Relaxed structures from a DFT study of these cases:
- bis(ethylcyclopentadienyl)ruthenium adsorbed on a full inhibitor layer of ethanol (bound by EtOH + OH* → C2H5O* + H2O; 5.6 per nm²) on Cu2O(100) with 5.6 bridging OH per nm² (a model of copper's native oxide)
- the reaction [C2H5O]* + Ru(EtCp)2 → EtCp* + [C2H5O]Ru(EtCp) (Ru(EtCp)2 = bis(ethylcyclopentadienyl)ruthenium) at a full inhibitor layer of ethanol (bound by EtOH + OH* → C2H5O* + H2O; 5.6 per nm²) on Cu2O(100) with 5.6 bridging OH per nm² (a model of copper's native oxide)
- bis(ethylcyclopentadienyl)ruthenium adsorbed on a full inhibitor layer of ethanol (bound by EtOH + OH* → C2H5O* + H2O; 5.6 per nm²), less one molecule per cell, on Cu2O(100) with 5.6 bridging OH per nm² (a model of copper's native oxide)
- the reaction Ru(EtCp)2 → C14H17Ru* + H* (by C-H scission, and then H2O leaves to the gas; Ru(EtCp)2 = bis(ethylcyclopentadienyl)ruthenium) at a full inhibitor layer of ethanol (bound by EtOH + OH* → C2H5O* + H2O; 5.6 per nm²), less one molecule per cell, on Cu2O(100) with 5.6 bridging OH per nm² (a model of copper's native oxide)
- the reaction [C2H5O]* + Ru(EtCp)2 → EtCp* + [C2H5O]Ru(EtCp) (Ru(EtCp)2 = bis(ethylcyclopentadienyl)ruthenium) at a full inhibitor layer of ethanol (bound by EtOH + OH* → C2H5O* + H2O; 5.6 per nm²), less one molecule per cell, on Cu2O(100) with 5.6 bridging OH per nm² (a model of copper's native oxide)

They can include metastable forms and reference structures, such as a clean host or a free molecule. Learned potentials proposed many of the starting structures, and made any amorphous part.

A slab (C28Cu64H62O40Ru), relaxed in r2SCAN+rVV10 with the first 56 atoms held:
195
Lattice="11.9648 0 0 0 11.9648 0 0 0 30" pbc="T T F"
H 2.984 0.804 6.008
H 8.967 0.816 6.012
H 5.975 3.802 6.002
H 11.955 3.81 6.005
H 2.991 6.791 6.003
H 8.97 6.787 6
H 5.982 9.79 6.003
H 11.963 9.783 6.015
O 5.976 2.989 6.521
O 11.957 2.994 6.521
O 2.989 5.976 6.522
O 8.971 5.975 6.521
O 5.98 8.975 6.521
O 11.962 8.967 6.53
O 2.984 11.954 6.526
O 8.966 11.963 6.525
Cu 1.565 0.014 7.71
Cu 4.402 0.014 7.711
Cu 7.549 0.019 7.712
Cu 10.384 0.017 7.71
Cu 1.411 3.013 7.706
Cu 4.558 3.011 7.706
Cu 7.394 3.013 7.707
Cu 10.54 3.014 7.707
Cu 1.57 6.001 7.707
Cu 4.406 5.999 7.709
Cu 7.552 5.999 7.706
Cu 10.388 6.001 7.708
Cu 1.416 8.988 7.714
Cu 4.563 8.997 7.707
Cu 7.397 8.995 7.708
Cu 10.542 8.988 7.713
O 5.975 0.001 8.656
O 2.984 2.989 8.651
O 8.967 2.991 8.653
O 5.98 5.982 8.652
O 11.962 5.983 8.652
O 2.992 8.972 8.655
O 8.968 8.971 8.656
O 11.957 11.963 8.655
Cu 2.983 1.487 9.713
Cu 5.978 1.505 9.71
Cu 8.969 1.488 9.714
Cu 11.959 1.503 9.708
Cu 2.985 4.491 9.708
Cu 5.98 4.481 9.716
Cu 8.97 4.493 9.71
Cu 11.96 4.482 9.714
Cu 2.989 7.469 9.715
Cu 5.978 7.486 9.708
Cu 8.969 7.469 9.718
Cu 11.961 7.485 9.71
Cu 2.986 10.476 9.71
Cu 5.977 10.463 9.717
Cu 8.969 10.476 9.71
Cu 11.958 10.46 9.715
O 5.97 2.989 10.784
O 11.913 2.992 10.783
O 2.944 5.979 10.769
O 9.012 5.977 10.777
O 0.159 8.973 10.798
O 5.874 8.967 10.792
O 2.974 11.961 10.81
O 8.948 11.963 10.802
Cu 4.475 2.898 11.847
Cu 4.427 5.932 11.83
Cu 7.492 5.897 11.799
Cu 10.505 6.016 11.847
Cu 7.437 8.99 11.765
Cu 10.575 9.003 11.788
Cu 1.465 0.021 11.857
Cu 10.445 0.003 11.886
Cu 7.438 2.941 11.888
Cu 10.424 2.941 11.861
Cu 1.426 2.952 11.868
Cu 1.49 5.994 11.87
Cu 7.446 11.943 11.883
Cu 4.479 11.963 11.863
Cu 4.456 8.998 11.977
Cu 1.547 9.052 12.033
O 9.003 9.031 12.733
O 5.96 5.812 12.804
O 2.958 2.877 12.88
O 8.938 2.899 12.943
O 0.018 6.043 12.939
O 11.958 0.024 12.953
O 5.943 11.928 12.966
O 3.03 9.063 13.143
Cu 9.006 7.427 13.636
Cu 6.196 7.368 13.728
Cu 5.835 4.263 13.774
Cu 11.805 4.405 13.758
Cu 2.915 4.456 13.813
Cu 9.045 4.529 13.785
Cu 2.889 7.35 13.844
Cu 6.177 10.32 13.846
Cu 8.983 10.527 13.817
Cu 8.886 1.318 13.88
Cu 6.001 1.531 13.924
Cu 11.823 1.611 13.898
Cu 11.938 7.644 13.857
Cu 11.781 10.399 13.868
Cu 2.645 1.52 14.052
Cu 3.636 9.681 14.802
O 8.97 6.032 14.857
O 6.331 8.784 14.874
O 11.563 3.065 15.024
O 2.816 5.875 14.983
O 5.823 2.956 15.091
O 11.698 9.007 15.096
O 8.831 11.872 15.088
H 2.528 11.356 15.187
O 2.284 0.322 15.445
H 7.792 3.399 15.606
H 4.801 5.914 15.622
H 10.905 6.076 15.616
H 8.272 8.702 15.602
H 10.803 0.036 15.757
H 1.648 9.374 15.853
H 1.423 3.027 16.03
C 3.782 5.917 16.041
C 9.864 6.173 15.961
C 7.233 8.72 15.975
H 5.326 0.165 16.086
C 6.81 3.263 16.084
C 9.774 0.03 16.158
C 0.373 3.304 16.206
H 7.119 6.594 16.237
C 0.635 9.118 16.204
H 2.798 0.398 16.287
H 0.366 4.383 16.409
H 1.036 7.01 16.385
H 9.759 7.189 16.357
H 3.788 3.808 16.476
H 6.537 4.226 16.534
C 4.262 10.198 16.497
H 9.61 1.003 16.63
H 9.65 4.147 16.585
H 3.655 6.87 16.563
H 7.112 9.635 16.555
H 7.231 1.249 16.689
H 9.848 9.917 16.722
C 6.969 7.501 16.826
H 0.292 9.953 16.826
C 5.148 11.304 16.765
C 3.611 4.756 16.995
C 9.575 5.142 17.024
C 0.71 7.844 17.015
C 6.894 2.187 17.137
H 11.842 1.474 17.199
H 5.951 7.52 17.212
C 9.627 10.887 17.175
C 11.773 2.543 17.379
H 2.606 4.753 17.423
H 8.575 5.267 17.439
H 10.727 2.794 17.542
H 11.712 7.596 17.467
H 5.919 2.022 17.603
H 8.614 10.867 17.58
H 7.662 7.48 17.672
C 4.349 9.38 17.679
H 4.334 4.835 17.812
H 10.304 5.217 17.836
H 1.442 7.97 17.818
H 3.804 8.461 17.845
H 0.875 11.84 17.807
H 2.554 2.021 17.871
H 7.609 2.479 17.912
C 5.805 11.122 18.024
H 10.324 11.052 18.002
H 0.362 2.772 18.291
Ru 3.692 11.325 18.392
C 1.638 0.073 18.542
H 6.535 11.781 18.466
C 2.533 1.193 18.564
C 5.313 9.91 18.603
H 0.544 9.66 19.213
H 6.441 8.428 19.609
C 3.365 1.056 19.715
C 1.906 11.21 19.675
C 5.78 9.264 19.87
H 4.143 1.739 20.021
H 2.632 8.507 19.975
C 1.096 10.021 20.085
H 4.922 8.818 20.382
H 7.452 10.56 20.368
C 2.982 11.822 20.393
C 1.901 8.881 20.693
C 6.519 10.206 20.813
H 0.337 10.354 20.806
H 1.25 8.056 20.987
H 5.909 11.081 21.047
H 3.426 11.447 21.303
H 2.446 9.206 21.582
H 6.771 9.702 21.747

A slab (C28Cu64H62O40Ru), relaxed in r2SCAN+rVV10 with the first 56 atoms held:
195
Lattice="11.9648 0 0 0 11.9648 0 0 0 30" pbc="T T F"
H 2.984 0.804 6.008
H 8.967 0.816 6.012
H 5.975 3.802 6.002
H 11.955 3.81 6.005
H 2.991 6.791 6.003
H 8.97 6.787 6
H 5.982 9.79 6.003
H 11.963 9.783 6.015
O 5.976 2.989 6.521
O 11.957 2.994 6.521
O 2.989 5.976 6.522
O 8.971 5.975 6.521
O 5.98 8.975 6.521
O 11.962 8.967 6.53
O 2.984 11.954 6.526
O 8.966 11.963 6.525
Cu 1.565 0.014 7.71
Cu 4.402 0.014 7.711
Cu 7.549 0.019 7.712
Cu 10.384 0.017 7.71
Cu 1.411 3.013 7.706
Cu 4.558 3.011 7.706
Cu 7.394 3.013 7.707
Cu 10.54 3.014 7.707
Cu 1.57 6.001 7.707
Cu 4.406 5.999 7.709
Cu 7.552 5.999 7.706
Cu 10.388 6.001 7.708
Cu 1.416 8.988 7.714
Cu 4.563 8.997 7.707
Cu 7.397 8.995 7.708
Cu 10.542 8.988 7.713
O 5.975 0.001 8.656
O 2.984 2.989 8.651
O 8.967 2.991 8.653
O 5.98 5.982 8.652
O 11.962 5.983 8.652
O 2.992 8.972 8.655
O 8.968 8.971 8.656
O 11.957 11.963 8.655
Cu 2.983 1.487 9.713
Cu 5.978 1.505 9.71
Cu 8.969 1.488 9.714
Cu 11.959 1.503 9.708
Cu 2.985 4.491 9.708
Cu 5.98 4.481 9.716
Cu 8.97 4.493 9.71
Cu 11.96 4.482 9.714
Cu 2.989 7.469 9.715
Cu 5.978 7.486 9.708
Cu 8.969 7.469 9.718
Cu 11.961 7.485 9.71
Cu 2.986 10.476 9.71
Cu 5.977 10.463 9.717
Cu 8.969 10.476 9.71
Cu 11.958 10.46 9.715
O 8.929 -0.001 10.796
O 5.995 2.99 10.784
O 11.896 2.991 10.783
O 2.947 5.978 10.778
O 8.995 5.974 10.786
O 0.135 8.969 10.797
O 5.894 8.971 10.796
O 2.992 11.962 10.798
Cu 1.425 2.976 11.846
Cu 4.481 2.961 11.818
Cu 7.477 5.948 11.821
Cu 7.451 8.963 11.78
Cu 10.552 8.953 11.787
Cu 1.478 11.954 11.825
Cu 4.474 0.015 11.874
Cu 7.444 2.952 11.912
Cu 10.414 2.951 11.871
Cu 1.488 5.977 11.885
Cu 4.431 5.987 11.854
Cu 10.475 5.98 11.879
Cu 10.436 11.924 11.855
Cu 7.445 11.959 11.893
Cu 1.531 9.015 12.02
Cu 4.472 8.989 11.977
O 2.964 2.958 12.846
O 9.004 8.946 12.77
O 5.96 5.949 12.856
O 11.962 11.891 12.894
O 8.94 2.899 12.971
O 0.003 5.996 12.955
O 5.94 11.96 12.968
O 3.023 9.021 13.112
Cu 5.84 4.348 13.749
Cu 8.974 7.348 13.705
Cu 11.829 1.551 13.761
Cu 2.969 4.501 13.841
Cu 2.887 7.298 13.811
Cu 6.257 7.486 13.814
Cu 11.75 10.317 13.831
Cu 8.996 10.509 13.767
Cu 8.976 1.326 13.919
Cu 2.758 1.468 13.882
Cu 5.867 1.557 13.921
Cu 11.86 4.408 13.859
Cu 8.946 4.5 13.86
Cu 11.885 7.572 13.902
Cu 6.234 10.379 13.86
Cu 3.551 9.526 14.829
O 5.674 3.014 15.032
O 11.708 2.952 14.98
O 2.902 5.894 15.044
O 8.817 5.975 14.957
O 6.457 8.913 14.955
H 2.552 11.248 14.968
O 11.595 8.958 15.091
O 8.926 11.845 15.072
O 2.36 0.223 15.228
H 4.934 5.848 15.529
H 8.423 8.767 15.628
H 1.7 2.946 15.7
H 10.909 11.755 15.712
H 7.609 3.171 15.787
H 10.705 5.862 15.818
C 3.957 6.017 16.01
C 7.4 8.907 16.024
H 1.41 9.541 16.023
H 2.818 0.263 16.106
C 0.666 2.832 16.069
C 6.567 3.233 16.131
C 9.665 6.075 16.103
H 5.354 11.781 16.12
C 9.886 11.773 16.128
C 0.428 9.114 16.271
H 3.962 7.048 16.375
H 1.157 7.091 16.359
H 0.569 1.82 16.464
H 9.874 1.913 16.525
H 6.406 4.257 16.487
H 7.088 6.846 16.489
H 9.636 7.112 16.453
H 7.374 9.888 16.507
C 4.081 9.998 16.563
H 9.737 10.819 16.651
H 3.761 4.017 16.764
H 0.502 4.86 16.767
C 5.041 11.034 16.839
H 6.624 1.242 16.923
H 9.309 4.098 16.882
H 11.876 9.838 16.913
C 0.631 7.806 17.001
C 7.052 7.81 17
C 9.737 0.977 17.074
C 3.759 5.042 17.146
C 6.32 2.24 17.238
C 0.386 3.844 17.151
C 9.222 5.137 17.203
H 11.647 7.371 17.315
H 6.05 7.968 17.393
H 0.741 0.048 17.523
H 8.75 0.978 17.537
H 5.263 2.206 17.509
H 11.341 3.716 17.532
H 8.188 5.327 17.487
H 2.599 2.043 17.58
H 2.813 5.231 17.654
H 7.76 7.792 17.835
C 3.989 9.262 17.798
H 10.492 0.932 17.865
H 4.57 5.139 17.873
H 1.239 7.975 17.893
H 1.081 3.71 17.982
H 3.351 8.407 17.976
H 6.901 2.511 18.125
H 9.85 5.277 18.087
C 5.58 10.881 18.154
C 1.47 0.228 18.299
C 2.455 1.271 18.32
Ru 3.468 11.305 18.336
H 6.341 11.498 18.61
C 4.922 9.768 18.765
H 0.354 9.749 19.087
C 3.2 1.145 19.53
C 1.607 11.417 19.493
H 4.01 1.785 19.846
H 5.811 8.259 19.953
C 0.706 10.317 19.95
C 5.211 9.167 20.105
H 10.873 11.525 20.111
C 2.676 0.028 20.248
H 4.271 8.834 20.555
H 1.273 9.618 20.573
H 6.941 10.349 20.669
C 11.469 10.853 20.733
H 10.823 10.041 21.07
C 5.951 10.099 21.056
H 5.402 11.033 21.19
H 3.022 11.635 21.207
H 11.796 11.416 21.609
H 6.086 9.635 22.034

A slab (C14Cu64H44O40), relaxed in r2SCAN+rVV10 with the first 56 atoms held:
162
Lattice="11.9648 0 0 0 11.9648 0 0 0 25" pbc="T T F"
H 2.984 0.804 6.008
H 8.967 0.816 6.012
H 5.975 3.802 6.002
H 11.955 3.81 6.005
H 2.991 6.791 6.003
H 8.97 6.787 6
H 5.982 9.79 6.003
H 11.963 9.783 6.015
O 5.976 2.989 6.521
O 11.957 2.994 6.521
O 2.989 5.976 6.522
O 8.971 5.975 6.521
O 5.98 8.975 6.521
O 11.962 8.967 6.53
O 2.984 11.954 6.526
O 8.966 11.963 6.525
Cu 1.565 0.014 7.71
Cu 4.402 0.014 7.711
Cu 7.549 0.019 7.712
Cu 10.384 0.017 7.71
Cu 1.411 3.013 7.706
Cu 4.558 3.011 7.706
Cu 7.394 3.013 7.707
Cu 10.54 3.014 7.707
Cu 1.57 6.001 7.707
Cu 4.406 5.999 7.708
Cu 7.552 5.999 7.706
Cu 10.388 6.001 7.708
Cu 1.416 8.988 7.714
Cu 4.563 8.997 7.707
Cu 7.397 8.995 7.708
Cu 10.542 8.988 7.713
O 5.975 0.001 8.656
O 2.984 2.989 8.651
O 8.967 2.991 8.653
O 5.98 5.982 8.652
O 11.962 5.983 8.652
O 2.992 8.972 8.655
O 8.968 8.971 8.656
O 11.957 11.963 8.655
Cu 2.983 1.487 9.713
Cu 5.978 1.505 9.71
Cu 8.969 1.488 9.714
Cu 11.959 1.503 9.708
Cu 2.985 4.491 9.708
Cu 5.98 4.481 9.716
Cu 8.97 4.493 9.71
Cu 11.96 4.482 9.714
Cu 2.989 7.469 9.715
Cu 5.978 7.486 9.708
Cu 8.969 7.469 9.718
Cu 11.961 7.485 9.71
Cu 2.986 10.476 9.71
Cu 5.977 10.463 9.717
Cu 8.969 10.476 9.71
Cu 11.958 10.46 9.715
O 8.979 -0.001 10.784
O 5.98 2.992 10.794
O 11.924 2.99 10.792
O 2.965 5.977 10.795
O 8.985 5.976 10.797
O 0.025 8.968 10.787
O 5.971 8.971 10.789
O 2.988 11.963 10.783
Cu 4.47 3.002 11.846
Cu 4.484 11.952 11.846
Cu 1.446 2.991 11.875
Cu 7.451 2.986 11.903
Cu 10.449 2.983 11.895
Cu 1.486 5.96 11.894
Cu 4.454 6.008 11.879
Cu 7.481 5.992 11.857
Cu 10.452 5.961 11.912
Cu 1.497 8.975 11.886
Cu 4.499 8.969 11.885
Cu 7.467 8.968 11.855
Cu 10.504 8.951 11.858
Cu 10.457 11.948 11.87
Cu 1.507 11.955 11.864
Cu 7.499 11.954 11.864
O 2.966 3.002 12.906
O 5.977 6.044 12.914
O 2.999 8.985 12.941
O 8.99 8.957 12.885
O 0.004 11.927 12.909
O 5.989 11.946 12.898
O 8.953 2.973 12.968
O 11.957 5.944 12.973
Cu 3.019 1.419 13.843
Cu 5.858 1.572 13.799
Cu 11.927 1.558 13.816
Cu 5.926 4.445 13.822
Cu 2.949 7.382 13.836
Cu 8.886 7.375 13.812
Cu 0.002 10.346 13.846
Cu 8.984 10.541 13.816
Cu 9.002 1.397 13.91
Cu 0.007 4.381 13.937
Cu 8.878 4.545 13.913
Cu 3 4.564 13.879
Cu 0.056 7.525 13.909
Cu 6.067 7.612 13.884
Cu 6.016 10.394 13.871
Cu 3.035 10.568 13.87
O 5.702 3.005 14.958
O 8.734 6.001 15.043
O 3.003 0.02 15.062
O 11.875 2.922 15.068
O 2.939 5.988 15.06
O 6.013 9.016 15.1
O 11.933 8.961 15.072
O 8.934 11.913 15.06
H 3.834 0.033 15.554
H 4.945 6.019 15.633
H 8.005 9.03 15.726
H 10.906 11.739 15.722
H 1.862 2.941 15.808
H 1.925 9.175 15.772
H 10.641 5.939 15.885
H 7.523 2.835 15.955
C 3.94 6.11 16.077
C 6.986 9.097 16.146
C 9.882 11.805 16.127
C 0.834 2.756 16.153
C 6.449 2.918 16.172
C 9.596 6.109 16.183
C 0.898 9.062 16.157
H 6.22 0.797 16.448
H 0.79 1.709 16.479
H 9.999 1.942 16.512
H 1.09 6.95 16.484
H 3.869 7.118 16.501
H 9.53 7.137 16.559
H 6.901 10.085 16.617
H 6.297 3.847 16.732
H 3.805 4.063 16.714
H 6.862 7.022 16.67
H 0.661 9.976 16.714
H 9.685 10.863 16.656
H 9.276 4.102 16.881
C 5.979 1.726 16.978
H 0.526 4.723 16.966
C 0.816 7.845 17.05
C 9.771 1.023 17.058
H 4.898 1.778 17.134
C 3.749 5.065 17.15
C 6.768 7.996 17.158
C 0.479 3.68 17.292
C 9.182 5.125 17.252
H 11.77 7.722 17.445
H 8.764 1.095 17.472
H 8.145 5.293 17.548
H 2.782 5.185 17.636
H 5.775 8.074 17.605
H 11.436 3.474 17.653
H 10.482 0.928 17.883
H 4.532 5.157 17.908
H 1.508 7.944 17.89
H 6.467 1.697 17.956
H 7.514 8.057 17.954
H 1.178 3.545 18.121
H 9.819 5.232 18.133

A slab (C28Cu64H60O39Ru), relaxed in r2SCAN+rVV10 with the first 56 atoms held:
192
Lattice="11.9648 0 0 0 11.9648 0 0 0 30" pbc="T T F"
H 2.984 0.804 6.008
H 8.967 0.816 6.012
H 5.975 3.802 6.002
H 11.955 3.81 6.005
H 2.991 6.791 6.003
H 8.97 6.787 6
H 5.982 9.79 6.003
H 11.963 9.783 6.015
O 5.976 2.989 6.521
O 11.957 2.994 6.521
O 2.989 5.976 6.522
O 8.971 5.975 6.521
O 5.98 8.975 6.521
O 11.962 8.967 6.53
O 2.984 11.954 6.526
O 8.966 11.963 6.525
Cu 1.565 0.014 7.71
Cu 4.402 0.014 7.711
Cu 7.549 0.019 7.712
Cu 10.384 0.017 7.71
Cu 1.411 3.013 7.706
Cu 4.558 3.011 7.706
Cu 7.394 3.013 7.707
Cu 10.54 3.014 7.707
Cu 1.57 6.001 7.707
Cu 4.406 5.999 7.709
Cu 7.552 5.999 7.706
Cu 10.388 6.001 7.708
Cu 1.416 8.988 7.714
Cu 4.563 8.997 7.707
Cu 7.397 8.995 7.708
Cu 10.542 8.988 7.713
O 5.975 0.001 8.656
O 2.984 2.989 8.651
O 8.967 2.991 8.653
O 5.98 5.982 8.652
O 11.962 5.983 8.652
O 2.992 8.972 8.655
O 8.968 8.971 8.656
O 11.957 11.963 8.655
Cu 2.983 1.487 9.713
Cu 5.978 1.505 9.71
Cu 8.969 1.488 9.714
Cu 11.959 1.503 9.708
Cu 2.985 4.491 9.708
Cu 5.98 4.481 9.716
Cu 8.97 4.493 9.71
Cu 11.96 4.482 9.714
Cu 2.989 7.469 9.715
Cu 5.978 7.486 9.708
Cu 8.969 7.469 9.718
Cu 11.961 7.485 9.71
Cu 2.986 10.476 9.71
Cu 5.977 10.463 9.717
Cu 8.969 10.476 9.71
Cu 11.958 10.46 9.715
O 9.04 0 10.781
O 0.1 2.991 10.802
O 5.849 2.992 10.806
O 2.941 5.975 10.772
O 9.002 5.976 10.783
O 0.03 8.967 10.792
O 5.861 8.972 10.781
O 3.028 11.963 10.793
Cu 7.538 0.073 11.832
Cu 7.39 3.011 11.836
Cu 10.52 2.995 11.812
Cu 4.45 5.99 11.805
Cu 7.468 5.962 11.795
Cu 7.397 9.009 11.783
Cu 10.453 8.991 11.791
Cu 4.527 0.045 11.866
Cu 1.481 6.011 11.87
Cu 10.484 5.98 11.875
Cu 1.469 9.095 11.931
Cu 4.409 9.104 11.915
Cu 1.553 11.93 11.881
Cu 10.527 11.952 11.872
Cu 1.515 2.844 11.998
Cu 4.393 2.869 11.973
O 8.968 3.008 12.808
O 5.956 5.989 12.833
O 8.921 9.021 12.799
O 6.05 0.163 12.895
O 0.065 11.905 12.948
O 0.015 6.03 12.955
O 2.937 9.254 13.021
O 2.953 2.677 13.157
Cu 3.031 7.532 13.64
Cu 5.844 4.37 13.718
Cu 8.838 7.381 13.666
Cu 6.065 7.604 13.721
Cu 8.925 10.621 13.732
Cu 8.99 1.465 13.817
Cu 11.837 1.552 13.805
Cu 3.052 4.399 13.809
Cu 11.84 4.425 13.831
Cu 8.932 4.573 13.779
Cu 11.607 7.623 13.805
Cu 6.075 10.512 13.778
Cu 6.005 1.715 13.884
Cu 11.689 10.363 13.882
Cu 3.35 10.859 13.933
Cu 3.206 1.234 14.362
O 3.07 6.019 14.712
O 8.68 6.007 14.932
O 6.122 9.04 14.896
O 8.862 0.034 14.991
O 11.71 2.978 14.976
O 11.223 8.987 15.024
O 5.811 3.102 15.098
H 5.029 5.964 15.426
H 8.121 8.871 15.478
H 7.788 2.915 15.741
H 1.693 3.2 15.702
H 10.805 11.824 15.731
C 3.589 11.857 15.689
H 10.578 6.056 15.767
C 4.008 6.191 15.776
C 7.123 9.052 15.914
C 6.848 3.396 16.049
H 7.029 4.474 16.035
H 0.555 6.91 15.991
H 1.742 8.206 16.024
H 5.704 0.531 16.091
C 0.686 2.938 16.061
C 9.531 6.217 16.059
H 4.008 7.248 16.066
C 9.761 11.873 16.091
H 1.797 10.583 16.199
H 0.744 1.907 16.425
H 9.436 7.266 16.355
C 11.674 8.852 16.369
H 7.151 10.053 16.356
C 2.827 10.834 16.408
C 4.875 11.855 16.359
H 9.859 1.999 16.545
H 6.858 7.009 16.505
C 0.826 7.841 16.496
H 3.723 4.258 16.614
H 9.55 10.918 16.59
H 0.128 4.891 16.737
H 0.021 9.831 16.753
C 3.656 5.301 16.937
H 9.256 4.276 16.955
C 6.809 8.004 16.955
H 10.816 8.54 16.979
C 9.608 1.063 17.052
C 0.242 3.886 17.149
C 9.181 5.329 17.23
H 2.641 5.507 17.284
H 8.584 1.123 17.425
C 6.46 2.962 17.442
H 5.805 8.159 17.351
C 3.641 10.205 17.416
C 4.909 10.862 17.377
H 6.295 1.887 17.507
H 1.032 7.611 17.543
H 11.248 3.574 17.561
H 8.172 5.527 17.591
H 5.537 3.454 17.744
H 4.351 5.452 17.768
H 7.525 8.047 17.781
H 3.335 8.13 17.762
Ru 3.387 0.314 17.943
H 10.282 0.94 17.905
H 0.961 3.934 17.965
H 9.88 5.517 18.049
H 5.747 10.646 18.023
H 2.896 3.211 18.116
H 7.248 3.236 18.149
C 3.263 9.071 18.319
H 0.767 1.567 18.476
H 2.208 9.175 18.586
C 2.873 2.314 18.707
C 1.756 1.44 18.887
H 5.152 8.753 19.354
C 3.964 1.788 19.456
H 4.949 2.218 19.54
H 0.537 10.97 19.493
C 4.103 8.946 19.584
C 2.147 0.368 19.744
C 3.519 0.591 20.091
H 3.745 8.117 20.197
H 4.059 9.857 20.179
C 1.238 11.275 20.278
H 1.818 10.388 20.544
H 4.114 11.933 20.742
H 11.819 0.672 21.25
C 0.461 11.765 21.502
H 11.764 10.987 21.886
H 1.144 0.093 22.302
